Relaxed structures from a DFT study of MeOH adsorbed on bare α-quartz SiO2(0001), closed by siloxane bridges

They can include metastable forms and reference structures, such as a clean host or a free molecule. Learned potentials proposed many of the starting structures, and made any amorphous part.

A slab (CH18O78Si35), relaxed in r2SCAN+rVV10 with the first 56 atoms held:
132
Lattice="12.8783 0 0 -6.4392 11.153 0 0 0 25" pbc="T T F"
O 4.898 0.035 5
H 0.004 0.703 5.009
O 0.299 1.628 5
H 8.283 2.296 5.009
O 8.578 3.221 5
H 3.683 3.89 5.009
O 3.978 4.815 5
H -0.916 5.483 5.009
O -0.621 6.408 5
H 7.363 7.076 5.009
O 7.658 8.001 5
H 2.764 8.669 5.009
O 3.058 9.595 5
H -1.836 10.263 5.009
H 6.634 0.006 5.192
H 2.035 1.599 5.192
H 10.314 3.192 5.192
H 5.714 4.786 5.192
H 1.115 6.379 5.192
H -3.485 7.972 5.192
H 4.794 9.565 5.192
O 7.541 0.274 5.441
O 2.942 1.867 5.441
O -1.658 3.46 5.441
O 6.621 5.053 5.441
O 2.022 6.647 5.441
O -2.578 8.24 5.441
O 5.701 9.833 5.441
Si 4.106 0.968 6.098
Si -0.493 2.562 6.098
Si 7.786 4.155 6.098
Si 3.187 5.748 6.098
Si -1.413 7.341 6.098
Si 6.866 8.935 6.098
Si 2.267 10.528 6.098
O 9.677 0.513 6.697
O 5.077 2.107 6.697
O 0.478 3.7 6.697
O 8.757 5.293 6.697
O 4.157 6.887 6.697
O -0.442 8.48 6.697
O -5.042 10.073 6.697
O -0.869 1.538 7.291
O 7.41 3.131 7.291
O 2.81 4.724 7.291
O -1.789 6.317 7.291
O 6.49 7.911 7.291
O 1.891 9.504 7.291
O -2.709 11.097 7.291
Si 10.744 0.739 7.89
Si 6.144 2.333 7.89
Si 1.545 3.926 7.89
Si -3.054 5.519 7.89
Si 5.224 7.113 7.89
Si 0.625 8.706 7.89
Si -3.974 10.299 7.89
O 6.542 0.881 8.459
O 1.945 2.473 8.455
O 10.223 4.066 8.457
O 5.625 5.66 8.455
O 1.025 7.253 8.455
O -3.575 8.847 8.457
O 4.705 10.44 8.458
O 10.151 1.574 9.133
O 5.554 3.168 9.134
O 0.956 4.761 9.135
O -3.644 6.354 9.134
O 4.636 7.948 9.135
O 0.035 9.541 9.134
O -4.566 11.133 9.133
Si 1.861 1.48 9.716
Si 10.138 3.074 9.718
Si 5.542 4.669 9.717
Si 0.942 6.262 9.717
Si -3.657 7.854 9.719
Si 4.623 9.448 9.72
Si 0.022 11.041 9.72
O 7.704 0.242 10.691
O 0.55 1.588 10.666
O 3.107 1.834 10.685
O 8.825 3.18 10.667
O -1.497 3.427 10.688
O 4.227 4.774 10.664
O 6.782 5.025 10.69
O -0.37 6.369 10.666
O 2.186 6.618 10.687
O 7.908 7.958 10.669
O -2.415 8.211 10.69
O 3.311 9.552 10.67
O 5.867 9.805 10.69
O -1.29 11.144 10.67
Si 7.832 0.318 12.306
Si 0.505 1.434 12.291
Si 3.235 1.91 12.298
Si 8.784 3.029 12.293
Si -1.37 3.504 12.304
Si 4.186 4.62 12.287
Si 6.909 5.099 12.306
Si -0.413 6.215 12.291
Si 2.31 6.695 12.303
Si 7.866 7.806 12.294
Si -2.288 8.282 12.306
Si 3.269 9.4 12.295
Si 5.993 9.88 12.305
Si -1.332 10.99 12.296
O 8.861 1.477 12.708
O 4.261 3.07 12.706
O -0.326 4.658 12.692
O 7.94 6.255 12.71
O 3.346 7.847 12.708
O -1.257 9.439 12.71
O -5.851 11.037 12.706
O 2.833 5.27 12.846
O 3.759 0.496 12.855
O 6.377 0.596 12.936
O -0.84 2.089 12.853
O 1.778 2.2 12.925
O 7.436 3.683 12.854
O 10.055 3.79 12.931
O 5.453 5.379 12.933
O -1.763 6.863 12.851
O 0.857 6.973 12.931
O 6.52 8.463 12.855
O -3.742 8.564 12.935
O 1.922 10.055 12.856
O 4.54 10.159 12.935
H 1.246 4.111 14.32
O 1.151 4.186 15.274
H 2.595 2.713 15.62
H 3.215 4.384 15.558
C 2.366 3.758 15.861
H 2.249 3.842 16.941

A slab (CH18O78Si35), relaxed in r2SCAN+rVV10 with the first 56 atoms held:
132
Lattice="12.8783 0 0 -6.4392 11.153 0 0 0 25" pbc="T T F"
O 4.898 0.035 5
H 0.004 0.703 5.009
O 0.299 1.628 5
H 8.283 2.296 5.009
O 8.578 3.221 5
H 3.683 3.89 5.009
O 3.978 4.815 5
H -0.916 5.483 5.009
O -0.621 6.408 5
H 7.363 7.076 5.009
O 7.658 8.001 5
H 2.764 8.669 5.009
O 3.058 9.595 5
H -1.836 10.263 5.009
H 6.634 0.006 5.192
H 2.035 1.599 5.192
H 10.314 3.192 5.192
H 5.714 4.786 5.192
H 1.115 6.379 5.192
H -3.485 7.972 5.192
H 4.794 9.565 5.192
O 7.541 0.274 5.441
O 2.942 1.867 5.441
O -1.658 3.46 5.441
O 6.621 5.053 5.441
O 2.022 6.647 5.441
O -2.578 8.24 5.441
O 5.701 9.833 5.441
Si 4.106 0.968 6.098
Si -0.493 2.562 6.098
Si 7.786 4.155 6.098
Si 3.187 5.748 6.098
Si -1.413 7.341 6.098
Si 6.866 8.935 6.098
Si 2.267 10.528 6.098
O 9.677 0.513 6.697
O 5.077 2.107 6.697
O 0.478 3.7 6.697
O 8.757 5.293 6.697
O 4.157 6.887 6.697
O -0.442 8.48 6.697
O -5.042 10.073 6.697
O -0.869 1.538 7.291
O 7.41 3.131 7.291
O 2.81 4.724 7.291
O -1.789 6.317 7.291
O 6.49 7.911 7.291
O 1.891 9.504 7.291
O -2.709 11.097 7.291
Si 10.744 0.739 7.89
Si 6.144 2.333 7.89
Si 1.545 3.926 7.89
Si -3.054 5.519 7.89
Si 5.224 7.113 7.89
Si 0.625 8.706 7.89
Si -3.974 10.299 7.89
O 6.543 0.881 8.458
O 1.945 2.473 8.455
O 10.223 4.066 8.457
O 5.623 5.66 8.456
O 1.028 7.253 8.454
O -3.575 8.847 8.457
O 4.707 10.441 8.458
O 10.148 1.573 9.132
O 5.554 3.168 9.134
O 0.956 4.761 9.135
O -3.644 6.354 9.134
O 4.636 7.948 9.135
O 0.035 9.541 9.134
O -4.565 11.133 9.134
Si 1.862 1.481 9.716
Si 10.136 3.072 9.717
Si 5.542 4.668 9.718
Si 0.943 6.263 9.718
Si -3.658 7.854 9.719
Si 4.624 9.448 9.72
Si 0.022 11.041 9.72
O 7.705 0.242 10.69
O 0.551 1.587 10.666
O 3.106 1.836 10.686
O 8.825 3.181 10.667
O -1.496 3.419 10.687
O 4.228 4.771 10.667
O 6.784 5.025 10.69
O -0.37 6.374 10.664
O 2.187 6.617 10.688
O 7.908 7.959 10.668
O -2.415 8.212 10.689
O 3.312 9.553 10.67
O 5.867 9.806 10.69
O -1.29 11.145 10.67
Si 7.832 0.318 12.306
Si 0.506 1.433 12.289
Si 3.238 1.91 12.299
Si 8.785 3.029 12.293
Si -1.368 3.507 12.301
Si 4.186 4.622 12.292
Si 6.91 5.1 12.305
Si -0.412 6.216 12.289
Si 2.31 6.693 12.305
Si 7.867 7.807 12.294
Si -2.288 8.282 12.305
Si 3.269 9.399 12.296
Si 5.993 9.879 12.306
Si -1.331 10.99 12.295
O 8.863 1.477 12.707
O 4.262 3.07 12.709
O -0.325 4.659 12.684
O 7.942 6.255 12.708
O 3.346 7.846 12.707
O -1.256 9.439 12.709
O -5.853 11.038 12.709
O 2.831 5.268 12.847
O -1.763 6.863 12.849
O 3.759 0.495 12.854
O 6.377 0.597 12.935
O -0.834 2.094 12.859
O 1.78 2.199 12.927
O 7.438 3.683 12.854
O 10.058 3.788 12.93
O 5.455 5.381 12.933
O 0.856 6.975 12.93
O 6.521 8.464 12.856
O -3.741 8.565 12.934
O 1.922 10.055 12.855
O 4.539 10.159 12.935
H 1.405 3.917 14.413
O 1.215 4.082 15.341
H 0.386 2.18 15.626
H 2.136 2.299 15.939
C 1.181 2.832 16.009
H 0.978 3.038 17.058
